Relaxed structures from a DFT study of CuH adsorbed on Cu(111)

They can include metastable forms and reference structures, such as a clean host or a free molecule. Learned potentials proposed many of the starting structures, and made any amorphous part.

A slab (Cu65H), relaxed in rev-vdW-DF2 with the first 32 atoms held:
66
Lattice="10.2041 0 0 -5.102 8.837 0 0 0 22.5" pbc="T T F"
Cu 1.276 0.736 6
Cu 3.826 0.736 6
Cu 6.378 0.736 6
Cu 8.929 0.736 6
Cu 0 2.946 6
Cu 2.551 2.946 6
Cu 5.102 2.946 6
Cu 7.653 2.946 6
Cu -1.276 5.155 6
Cu 1.275 5.155 6
Cu 3.826 5.155 6
Cu 6.378 5.155 6
Cu -2.551 7.364 6
Cu 0 7.364 6
Cu 2.551 7.364 6
Cu 5.102 7.364 6
Cu 0 0 8.083
Cu 2.551 0 8.083
Cu 5.102 0 8.083
Cu 7.653 0 8.083
Cu -1.276 2.209 8.083
Cu 1.275 2.209 8.083
Cu 3.826 2.209 8.083
Cu 6.378 2.209 8.083
Cu -2.551 4.418 8.083
Cu 0 4.418 8.083
Cu 2.551 4.418 8.083
Cu 5.102 4.418 8.083
Cu -3.827 6.628 8.083
Cu -1.276 6.628 8.083
Cu 1.276 6.628 8.083
Cu 3.826 6.628 8.083
Cu 2.519 1.492 10.133
Cu -1.307 3.703 10.148
Cu 6.352 3.711 10.132
Cu -2.584 5.912 10.143
Cu -0.027 1.488 10.163
Cu 5.059 1.491 10.152
Cu 7.611 1.494 10.162
Cu 1.251 3.693 10.165
Cu 3.786 3.695 10.154
Cu -0.032 5.912 10.15
Cu 2.521 5.909 10.162
Cu 5.065 5.907 10.158
Cu -3.862 8.126 10.164
Cu -1.315 8.127 10.162
Cu 1.242 8.125 10.165
Cu 3.792 8.118 10.158
Cu 3.772 0.722 12.236
Cu 8.876 0.756 12.216
Cu -0.065 2.978 12.212
Cu 5.128 3.012 12.162
Cu 7.625 2.974 12.217
Cu -1.316 5.182 12.215
Cu 1.23 5.183 12.218
Cu 3.785 5.165 12.24
Cu 6.345 5.194 12.218
Cu -2.6 7.363 12.211
Cu -0.039 7.38 12.218
Cu 2.506 7.387 12.225
Cu 5.048 7.381 12.221
Cu 1.216 0.75 12.258
Cu 6.319 0.77 12.252
Cu 2.48 2.978 12.253
H 2.49 1.494 13.312
Cu 3.942 2.282 14.06

A slab (Cu65H), relaxed in rev-vdW-DF2 with the first 32 atoms held:
66
Lattice="10.2041 0 0 -5.102 8.837 0 0 0 22.5" pbc="T T F"
Cu 1.276 0.736 6
Cu 3.826 0.736 6
Cu 6.378 0.736 6
Cu 8.929 0.736 6
Cu 0 2.946 6
Cu 2.551 2.946 6
Cu 5.102 2.946 6
Cu 7.653 2.946 6
Cu -1.276 5.155 6
Cu 1.275 5.155 6
Cu 3.826 5.155 6
Cu 6.378 5.155 6
Cu -2.551 7.364 6
Cu 0 7.364 6
Cu 2.551 7.364 6
Cu 5.102 7.364 6
Cu 0 0 8.083
Cu 2.551 0 8.083
Cu 5.102 0 8.083
Cu 7.653 0 8.083
Cu -1.276 2.209 8.083
Cu 1.275 2.209 8.083
Cu 3.826 2.209 8.083
Cu 6.378 2.209 8.083
Cu -2.551 4.418 8.083
Cu 0 4.418 8.083
Cu 2.551 4.418 8.083
Cu 5.102 4.418 8.083
Cu -3.827 6.628 8.083
Cu -1.276 6.628 8.083
Cu 1.276 6.628 8.083
Cu 3.826 6.628 8.083
Cu 1.244 3.7 10.132
Cu 6.343 3.703 10.149
Cu -0.039 5.912 10.137
Cu 2.528 5.915 10.14
Cu 3.798 8.116 10.15
Cu -0.031 1.493 10.152
Cu 2.514 1.497 10.155
Cu 5.07 1.494 10.152
Cu 7.621 1.492 10.152
Cu -1.296 3.697 10.166
Cu 3.776 3.697 10.172
Cu -2.581 5.903 10.159
Cu 5.069 5.906 10.153
Cu -3.861 8.127 10.164
Cu -1.313 8.118 10.151
Cu 1.244 8.118 10.158
Cu 3.802 0.748 12.206
Cu 8.87 0.744 12.205
Cu 6.337 0.764 12.222
Cu -0.073 2.943 12.235
Cu 5.066 2.969 12.215
Cu 7.602 2.969 12.214
Cu -1.297 5.172 12.249
Cu 3.778 5.178 12.232
Cu 6.34 5.176 12.219
Cu 1.241 5.259 12.158
Cu -2.589 7.379 12.213
Cu -0.046 7.401 12.217
Cu 2.52 7.405 12.218
Cu 5.061 7.378 12.216
Cu 1.234 0.742 12.253
Cu 2.53 2.959 12.26
H 1.244 2.213 13.294
Cu 1.165 3.875 14.065

A slab (Cu65H), relaxed in rev-vdW-DF2 with the first 32 atoms held:
66
Lattice="10.2041 0 0 -5.102 8.837 0 0 0 22.5" pbc="T T F"
Cu 1.276 0.736 6
Cu 3.826 0.736 6
Cu 6.378 0.736 6
Cu 8.929 0.736 6
Cu 0 2.946 6
Cu 2.551 2.946 6
Cu 5.102 2.946 6
Cu 7.653 2.946 6
Cu -1.276 5.155 6
Cu 1.275 5.155 6
Cu 3.826 5.155 6
Cu 6.378 5.155 6
Cu -2.551 7.364 6
Cu 0 7.364 6
Cu 2.551 7.364 6
Cu 5.102 7.364 6
Cu 0 0 8.083
Cu 2.551 0 8.083
Cu 5.102 0 8.083
Cu 7.653 0 8.083
Cu -1.276 2.209 8.083
Cu 1.275 2.209 8.083
Cu 3.826 2.209 8.083
Cu 6.378 2.209 8.083
Cu -2.551 4.418 8.083
Cu 0 4.418 8.083
Cu 2.551 4.418 8.083
Cu 5.102 4.418 8.083
Cu -3.827 6.628 8.083
Cu -1.276 6.628 8.083
Cu 1.276 6.628 8.083
Cu 3.826 6.628 8.083
Cu 5.08 1.5 10.13
Cu 7.625 1.491 10.146
Cu -1.304 3.7 10.148
Cu 6.347 3.701 10.141
Cu -3.856 8.118 10.131
Cu -1.316 8.117 10.149
Cu -0.021 1.482 10.164
Cu 2.513 1.484 10.153
Cu 1.248 3.698 10.16
Cu 3.793 3.696 10.156
Cu -2.587 5.915 10.158
Cu -0.031 5.914 10.164
Cu 2.519 5.907 10.156
Cu 5.07 5.914 10.162
Cu 1.236 8.119 10.16
Cu 3.802 8.114 10.161
Cu 3.858 0.801 12.158
Cu 6.355 0.762 12.215
Cu 8.869 0.766 12.21
Cu -0.041 2.97 12.215
Cu 2.514 2.954 12.236
Cu 5.075 2.982 12.215
Cu 7.617 2.969 12.213
Cu 6.333 5.149 12.208
Cu -1.31 5.167 12.216
Cu 1.235 5.176 12.222
Cu 3.777 5.17 12.218
Cu -2.602 7.343 12.229
Cu 2.503 7.381 12.214
Cu 1.21 0.765 12.253
Cu -0.055 7.396 12.251
Cu 5.048 7.375 12.255
H -3.882 8.12 13.308
Cu 2.68 0.057 14.055

A slab (Cu65H), relaxed in rev-vdW-DF2 with the first 32 atoms held:
66
Lattice="10.2041 0 0 -5.102 8.837 0 0 0 22.5" pbc="T T F"
Cu 1.276 0.736 6
Cu 3.826 0.736 6
Cu 6.378 0.736 6
Cu 8.929 0.736 6
Cu 0 2.946 6
Cu 2.551 2.946 6
Cu 5.102 2.946 6
Cu 7.653 2.946 6
Cu -1.276 5.155 6
Cu 1.275 5.155 6
Cu 3.826 5.155 6
Cu 6.378 5.155 6
Cu -2.551 7.364 6
Cu 0 7.364 6
Cu 2.551 7.364 6
Cu 5.102 7.364 6
Cu 0 0 8.083
Cu 2.551 0 8.083
Cu 5.102 0 8.083
Cu 7.653 0 8.083
Cu -1.276 2.209 8.083
Cu 1.275 2.209 8.083
Cu 3.826 2.209 8.083
Cu 6.378 2.209 8.083
Cu -2.551 4.418 8.083
Cu 0 4.418 8.083
Cu 2.551 4.418 8.083
Cu 5.102 4.418 8.083
Cu -3.827 6.628 8.083
Cu -1.276 6.628 8.083
Cu 1.276 6.628 8.083
Cu 3.826 6.628 8.083
Cu 7.623 1.48 10.14
Cu -1.305 3.7 10.132
Cu 6.342 3.704 10.137
Cu -3.86 8.118 10.149
Cu 1.249 8.117 10.15
Cu -0.036 1.508 10.171
Cu 2.518 1.489 10.152
Cu 5.072 1.49 10.158
Cu 1.238 3.701 10.154
Cu 3.794 3.705 10.151
Cu -2.572 5.9 10.166
Cu -0.031 5.907 10.153
Cu 2.512 5.907 10.164
Cu 5.079 5.91 10.159
Cu -1.307 8.117 10.152
Cu 3.799 8.121 10.153
Cu 6.33 0.742 12.218
Cu 1.24 0.754 12.215
Cu 3.785 0.756 12.221
Cu 8.886 0.766 12.233
Cu 7.548 2.923 12.157
Cu 2.532 2.959 12.205
Cu 5.049 2.966 12.217
Cu -1.308 5.218 12.237
Cu 3.797 5.179 12.213
Cu 6.354 5.164 12.248
Cu -2.594 7.395 12.214
Cu -0.034 7.41 12.205
Cu 2.521 7.391 12.216
Cu 5.067 7.386 12.218
Cu -0.018 2.956 12.257
Cu 1.252 5.186 12.253
H -0.021 4.439 13.298
Cu -1.49 3.671 14.064
